Relaxed structures from a DFT study of an adlayer of NH3 on Ir(111)

They can include metastable forms and reference structures, such as a clean host or a free molecule. Learned potentials proposed many of the starting structures, and made any amorphous part.

A slab (H21Ir96N7), relaxed in rev-vdW-DF2 with the first 64 atoms held:
124
Lattice="10.9144 0 0 -5.4572 9.4522 0 0 0 27.5" pbc="T T F"
Ir 1.364 0.788 6
Ir 4.093 0.788 6
Ir 6.822 0.788 6
Ir 9.55 0.788 6
Ir 0 3.151 6
Ir 2.729 3.151 6
Ir 5.457 3.151 6
Ir 8.186 3.151 6
Ir -1.364 5.514 6
Ir 1.364 5.514 6
Ir 4.093 5.514 6
Ir 6.822 5.514 6
Ir -2.729 7.877 6
Ir 0 7.877 6
Ir 2.729 7.877 6
Ir 5.457 7.877 6
Ir 0 0 8.228
Ir 2.729 0 8.228
Ir 5.457 0 8.228
Ir 8.186 0 8.228
Ir -1.364 2.363 8.228
Ir 1.364 2.363 8.228
Ir 4.093 2.363 8.228
Ir 6.822 2.363 8.228
Ir -2.729 4.726 8.228
Ir 0 4.726 8.228
Ir 2.729 4.726 8.228
Ir 5.457 4.726 8.228
Ir -4.093 7.089 8.228
Ir -1.364 7.089 8.228
Ir 1.364 7.089 8.228
Ir 4.093 7.089 8.228
Ir 0 1.575 10.456
Ir 2.729 1.575 10.456
Ir 5.457 1.575 10.456
Ir 8.186 1.575 10.456
Ir -1.364 3.938 10.456
Ir 1.364 3.938 10.456
Ir 4.093 3.938 10.456
Ir 6.822 3.938 10.456
Ir -2.729 6.301 10.456
Ir 0 6.301 10.456
Ir 2.729 6.301 10.456
Ir 5.457 6.301 10.456
Ir -4.093 8.665 10.456
Ir -1.364 8.665 10.456
Ir 1.364 8.665 10.456
Ir 4.093 8.665 10.456
Ir 1.364 0.788 12.684
Ir 4.093 0.788 12.684
Ir 6.822 0.788 12.684
Ir 9.55 0.788 12.684
Ir 0 3.151 12.684
Ir 2.729 3.151 12.684
Ir 5.457 3.151 12.684
Ir 8.186 3.151 12.684
Ir -1.364 5.514 12.684
Ir 1.364 5.514 12.684
Ir 4.093 5.514 12.684
Ir 6.822 5.514 12.684
Ir -2.729 7.877 12.684
Ir 0 7.877 12.684
Ir 2.729 7.877 12.684
Ir 5.457 7.877 12.684
Ir 0.01 0.002 14.907
Ir 5.467 0.005 14.939
Ir -1.349 2.36 14.892
Ir 4.091 2.353 14.936
Ir 6.82 2.356 14.889
Ir -2.725 4.735 14.897
Ir 0.008 4.716 14.909
Ir 2.729 4.715 14.897
Ir 5.465 4.726 14.909
Ir -1.357 7.085 14.889
Ir 1.371 7.092 14.892
Ir 4.102 7.084 14.893
Ir 6.828 7.076 14.927
Ir -2.723 9.446 14.907
Ir 2.729 9.449 14.909
Ir 1.373 2.357 14.966
Ir -0.013 1.56 17.141
Ir 2.745 1.556 17.147
Ir 5.482 1.581 17.141
Ir 8.198 1.581 17.058
Ir -1.373 3.934 17.073
Ir 4.105 3.95 17.076
Ir 6.843 3.93 17.062
Ir 1.371 3.957 17.132
Ir -2.704 6.293 17.13
Ir 0.016 6.304 17.063
Ir 2.74 6.293 17.067
Ir 5.455 6.29 17.13
Ir -1.349 8.633 17.075
Ir 1.388 8.649 17.126
Ir -4.093 8.651 17.072
Ir 4.106 8.657 17.072
H 3.536 0.379 19.32
N 2.793 1.102 19.313
N -0.379 1.525 19.327
N 5.673 1.919 19.322
N 1.338 4.215 19.302
N -2.505 6.25 19.298
N 5.297 6.288 19.3
N 1.487 8.518 19.295
H 9.673 2.086 19.408
H 6.664 2.185 19.427
H 1.697 5.176 19.406
H 10.312 0.543 19.541
H 1.921 0.602 19.526
H 5.102 2.761 19.488
H 4.288 6.181 19.472
H -1.493 6.352 19.45
H 2.04 7.668 19.469
H 0.367 4.182 19.637
H -2.816 5.338 19.655
H 5.801 5.496 19.715
H -2.997 7.034 19.742
H 5.619 7.191 19.669
H 0.54 8.403 19.676
H 1.974 9.329 19.694
H 1.946 3.577 19.828
H 5.427 1.174 19.987
H 2.987 1.831 20.016
H 0.328 1.881 19.983

A slab (H21Ir96N7), relaxed in rev-vdW-DF2 with the first 64 atoms held:
124
Lattice="10.9144 0 0 -5.4572 9.4522 0 0 0 27.5" pbc="T T F"
Ir 1.364 0.788 6
Ir 4.093 0.788 6
Ir 6.822 0.788 6
Ir 9.55 0.788 6
Ir 0 3.151 6
Ir 2.729 3.151 6
Ir 5.457 3.151 6
Ir 8.186 3.151 6
Ir -1.364 5.514 6
Ir 1.364 5.514 6
Ir 4.093 5.514 6
Ir 6.822 5.514 6
Ir -2.729 7.877 6
Ir 0 7.877 6
Ir 2.729 7.877 6
Ir 5.457 7.877 6
Ir 0 0 8.228
Ir 2.729 0 8.228
Ir 5.457 0 8.228
Ir 8.186 0 8.228
Ir -1.364 2.363 8.228
Ir 1.364 2.363 8.228
Ir 4.093 2.363 8.228
Ir 6.822 2.363 8.228
Ir -2.729 4.726 8.228
Ir 0 4.726 8.228
Ir 2.729 4.726 8.228
Ir 5.457 4.726 8.228
Ir -4.093 7.089 8.228
Ir -1.364 7.089 8.228
Ir 1.364 7.089 8.228
Ir 4.093 7.089 8.228
Ir 0 1.575 10.456
Ir 2.729 1.575 10.456
Ir 5.457 1.575 10.456
Ir 8.186 1.575 10.456
Ir -1.364 3.938 10.456
Ir 1.364 3.938 10.456
Ir 4.093 3.938 10.456
Ir 6.822 3.938 10.456
Ir -2.729 6.301 10.456
Ir 0 6.301 10.456
Ir 2.729 6.301 10.456
Ir 5.457 6.301 10.456
Ir -4.093 8.665 10.456
Ir -1.364 8.665 10.456
Ir 1.364 8.665 10.456
Ir 4.093 8.665 10.456
Ir 1.364 0.788 12.684
Ir 4.093 0.788 12.684
Ir 6.822 0.788 12.684
Ir 9.55 0.788 12.684
Ir 0 3.151 12.684
Ir 2.729 3.151 12.684
Ir 5.457 3.151 12.684
Ir 8.186 3.151 12.684
Ir -1.364 5.514 12.684
Ir 1.364 5.514 12.684
Ir 4.093 5.514 12.684
Ir 6.822 5.514 12.684
Ir -2.729 7.877 12.684
Ir 0 7.877 12.684
Ir 2.729 7.877 12.684
Ir 5.457 7.877 12.684
Ir 2.737 0.002 14.9
Ir 5.46 0.007 14.913
Ir -1.353 2.37 14.902
Ir 1.374 2.367 14.942
Ir 4.094 2.352 14.944
Ir 6.824 2.356 14.895
Ir -2.721 4.721 14.913
Ir 0.005 4.71 14.932
Ir 2.736 4.718 14.911
Ir 5.462 4.723 14.898
Ir -1.361 7.08 14.87
Ir 1.377 7.084 14.879
Ir 4.108 7.089 14.933
Ir 6.818 7.082 14.904
Ir -5.453 9.445 14.912
Ir 2.735 9.449 14.907
Ir 0.01 6.329 17.049
Ir -0.003 1.556 17.083
Ir 2.736 1.554 17.142
Ir 5.484 1.563 17.132
Ir 8.206 1.578 17.068
Ir -1.371 3.939 17.142
Ir 4.117 3.945 17.085
Ir 6.827 3.922 17.07
Ir 1.379 3.953 17.148
Ir -2.704 6.317 17.077
Ir 2.721 6.304 17.074
Ir 5.479 6.284 17.13
Ir -1.348 8.626 17.075
Ir 1.366 8.635 17.081
Ir -4.072 8.651 17.069
Ir 4.098 8.67 17.135
N 2.623 1.246 19.311
N 5.695 1.539 19.3
N -1.529 3.939 19.309
N 1.494 4.141 19.316
N 5.617 6.143 19.298
N 3.98 8.796 19.302
H 6.712 1.605 19.44
H 3.05 0.321 19.464
H 9.031 0.273 19.471
H 1.614 1.161 19.502
H 8.372 3.958 19.474
H 2.5 4.254 19.498
H 6.026 5.212 19.453
H 0.998 4.984 19.643
H 3.34 8.07 19.649
H 5.352 0.656 19.695
H 5.24 2.361 19.714
H -1.154 3.051 19.664
H 4.693 6.187 19.743
H 6.258 6.865 19.651
H 4.905 8.743 19.742
H 1.13 3.321 19.814
H -1.085 4.756 19.76
H 0.449 7.156 19.837
H 3.056 1.957 19.915
H -1.147 6.969 19.861
N -0.294 6.661 20.354
H -0.323 7.035 21.309

A slab (H24Ir96N8), relaxed in rev-vdW-DF2 with the first 64 atoms held:
128
Lattice="10.9144 0 0 -5.4572 9.4522 0 0 0 27.5" pbc="T T F"
Ir 1.364 0.788 6
Ir 4.093 0.788 6
Ir 6.822 0.788 6
Ir 9.55 0.788 6
Ir 0 3.151 6
Ir 2.729 3.151 6
Ir 5.457 3.151 6
Ir 8.186 3.151 6
Ir -1.364 5.514 6
Ir 1.364 5.514 6
Ir 4.093 5.514 6
Ir 6.822 5.514 6
Ir -2.729 7.877 6
Ir 0 7.877 6
Ir 2.729 7.877 6
Ir 5.457 7.877 6
Ir 0 0 8.228
Ir 2.729 0 8.228
Ir 5.457 0 8.228
Ir 8.186 0 8.228
Ir -1.364 2.363 8.228
Ir 1.364 2.363 8.228
Ir 4.093 2.363 8.228
Ir 6.822 2.363 8.228
Ir -2.729 4.726 8.228
Ir 0 4.726 8.228
Ir 2.729 4.726 8.228
Ir 5.457 4.726 8.228
Ir -4.093 7.089 8.228
Ir -1.364 7.089 8.228
Ir 1.364 7.089 8.228
Ir 4.093 7.089 8.228
Ir 0 1.575 10.456
Ir 2.729 1.575 10.456
Ir 5.457 1.575 10.456
Ir 8.186 1.575 10.456
Ir -1.364 3.938 10.456
Ir 1.364 3.938 10.456
Ir 4.093 3.938 10.456
Ir 6.822 3.938 10.456
Ir -2.729 6.301 10.456
Ir 0 6.301 10.456
Ir 2.729 6.301 10.456
Ir 5.457 6.301 10.456
Ir -4.093 8.665 10.456
Ir -1.364 8.665 10.456
Ir 1.364 8.665 10.456
Ir 4.093 8.665 10.456
Ir 1.364 0.788 12.684
Ir 4.093 0.788 12.684
Ir 6.822 0.788 12.684
Ir 9.55 0.788 12.684
Ir 0 3.151 12.684
Ir 2.729 3.151 12.684
Ir 5.457 3.151 12.684
Ir 8.186 3.151 12.684
Ir -1.364 5.514 12.684
Ir 1.364 5.514 12.684
Ir 4.093 5.514 12.684
Ir 6.822 5.514 12.684
Ir -2.729 7.877 12.684
Ir 0 7.877 12.684
Ir 2.729 7.877 12.684
Ir 5.457 7.877 12.684
Ir 2.738 -0.001 14.891
Ir 5.468 0.004 14.928
Ir -1.355 2.362 14.891
Ir 1.375 2.367 14.928
Ir 4.095 2.352 14.928
Ir 6.827 2.355 14.891
Ir -2.718 4.73 14.928
Ir 0.002 4.715 14.928
Ir 2.734 4.718 14.891
Ir 5.467 4.725 14.891
Ir -1.359 7.081 14.891
Ir 1.374 7.088 14.891
Ir 4.104 7.093 14.928
Ir 6.824 7.078 14.928
Ir -5.452 9.444 14.891
Ir 2.731 9.441 14.928
Ir 0.005 1.555 17.068
Ir 2.736 1.56 17.128
Ir 5.475 1.576 17.128
Ir 8.206 1.582 17.068
Ir -1.356 3.923 17.128
Ir 1.382 3.939 17.128
Ir 4.113 3.945 17.068
Ir 6.826 3.918 17.068
Ir -2.711 6.303 17.128
Ir 0.02 6.308 17.068
Ir 2.733 6.281 17.068
Ir 5.465 6.286 17.128
Ir -1.36 8.644 17.068
Ir 1.372 8.649 17.128
Ir -4.073 8.671 17.068
Ir 4.11 8.665 17.128
N 2.629 1.328 19.308
N 5.623 1.788 19.309
N -1.466 3.692 19.309
N 1.529 4.151 19.308
N 5.357 6.055 19.308
N -2.563 6.515 19.309
N 1.263 8.417 19.308
N 4.257 8.877 19.308
H 9.29 0.343 19.503
H 3.075 0.416 19.485
H 1.622 1.237 19.506
H 6.636 1.857 19.485
H 5.2 2.707 19.504
H -1.02 2.779 19.487
H 8.441 3.602 19.504
H 2.542 4.22 19.485
H 1.105 5.069 19.504
H 5.802 5.143 19.486
H 4.349 5.964 19.505
H -1.55 6.584 19.485
H -2.987 7.433 19.504
H 1.708 7.505 19.487
H 0.255 8.327 19.504
H 5.27 8.947 19.486
H 5.198 1.056 19.891
H 3.052 2.063 19.889
H 1.104 3.418 19.89
H -1.043 4.426 19.89
H -2.988 5.783 19.892
H 5.78 6.789 19.889
H 3.832 8.144 19.89
H 1.685 9.152 19.89

A slab (H24Ir96N8), relaxed in rev-vdW-DF2 with the first 64 atoms held:
128
Lattice="10.9144 0 0 -5.4572 9.4522 0 0 0 27.5" pbc="T T F"
Ir 1.364 0.788 6
Ir 4.093 0.788 6
Ir 6.822 0.788 6
Ir 9.55 0.788 6
Ir 0 3.151 6
Ir 2.729 3.151 6
Ir 5.457 3.151 6
Ir 8.186 3.151 6
Ir -1.364 5.514 6
Ir 1.364 5.514 6
Ir 4.093 5.514 6
Ir 6.822 5.514 6
Ir -2.729 7.877 6
Ir 0 7.877 6
Ir 2.729 7.877 6
Ir 5.457 7.877 6
Ir 0 0 8.228
Ir 2.729 0 8.228
Ir 5.457 0 8.228
Ir 8.186 0 8.228
Ir -1.364 2.363 8.228
Ir 1.364 2.363 8.228
Ir 4.093 2.363 8.228
Ir 6.822 2.363 8.228
Ir -2.729 4.726 8.228
Ir 0 4.726 8.228
Ir 2.729 4.726 8.228
Ir 5.457 4.726 8.228
Ir -4.093 7.089 8.228
Ir -1.364 7.089 8.228
Ir 1.364 7.089 8.228
Ir 4.093 7.089 8.228
Ir 0 1.575 10.456
Ir 2.729 1.575 10.456
Ir 5.457 1.575 10.456
Ir 8.186 1.575 10.456
Ir -1.364 3.938 10.456
Ir 1.364 3.938 10.456
Ir 4.093 3.938 10.456
Ir 6.822 3.938 10.456
Ir -2.729 6.301 10.456
Ir 0 6.301 10.456
Ir 2.729 6.301 10.456
Ir 5.457 6.301 10.456
Ir -4.093 8.665 10.456
Ir -1.364 8.665 10.456
Ir 1.364 8.665 10.456
Ir 4.093 8.665 10.456
Ir 1.364 0.788 12.684
Ir 4.093 0.788 12.684
Ir 6.822 0.788 12.684
Ir 9.55 0.788 12.684
Ir 0 3.151 12.684
Ir 2.729 3.151 12.684
Ir 5.457 3.151 12.684
Ir 8.186 3.151 12.684
Ir -1.364 5.514 12.684
Ir 1.364 5.514 12.684
Ir 4.093 5.514 12.684
Ir 6.822 5.514 12.684
Ir -2.729 7.877 12.684
Ir 0 7.877 12.684
Ir 2.729 7.877 12.684
Ir 5.457 7.877 12.684
Ir 5.465 0.004 14.913
Ir -1.357 2.367 14.913
Ir 1.358 2.354 14.918
Ir 4.105 2.36 14.914
Ir 6.823 2.36 14.895
Ir -2.717 4.723 14.914
Ir 0.002 4.723 14.895
Ir 2.736 4.73 14.912
Ir 5.45 4.717 14.918
Ir -4.085 7.093 14.912
Ir -1.371 7.08 14.918
Ir 1.376 7.086 14.914
Ir 4.095 7.086 14.895
Ir -5.445 9.449 14.914
Ir -2.727 9.449 14.895
Ir 2.722 9.443 14.918
Ir 0.021 1.575 17.137
Ir 2.739 1.573 17.057
Ir 5.476 1.575 17.139
Ir 8.197 1.571 17.058
Ir -1.346 3.938 17.139
Ir 1.375 3.934 17.057
Ir 4.114 3.938 17.137
Ir 6.831 3.936 17.057
Ir -2.708 6.301 17.137
Ir 0.01 6.299 17.058
Ir 2.747 6.301 17.139
Ir 5.468 6.297 17.057
Ir -4.074 8.664 17.139
Ir -1.353 8.66 17.057
Ir 1.385 8.664 17.137
Ir 4.103 8.662 17.058
N -0.396 1.331 19.308
N 5.89 1.81 19.311
N 3.696 3.694 19.308
N -0.932 4.173 19.311
N -3.128 6.056 19.309
N 3.163 6.536 19.311
N 0.966 8.419 19.309
N -3.658 8.898 19.311
H 10.398 0.313 19.404
H 1.925 0.463 19.417
H 6.831 1.404 19.416
H 9.576 1.733 19.41
H 3.573 2.676 19.404
H 6.016 2.827 19.416
H 0.01 3.77 19.417
H 2.754 4.098 19.409
H 7.664 5.038 19.403
H -0.809 5.19 19.416
H 4.104 6.131 19.416
H 6.843 6.459 19.408
H 0.845 7.401 19.402
H 3.288 7.553 19.415
H -2.717 8.492 19.414
H 0.024 8.822 19.41
H 5.237 1.435 20.015
H 0.254 1.705 20.016
H -1.584 3.797 20.015
H 4.346 4.067 20.017
H 2.511 6.162 20.016
H -2.48 6.429 20.019
H -4.31 8.523 20.016
H 1.615 8.791 20.019
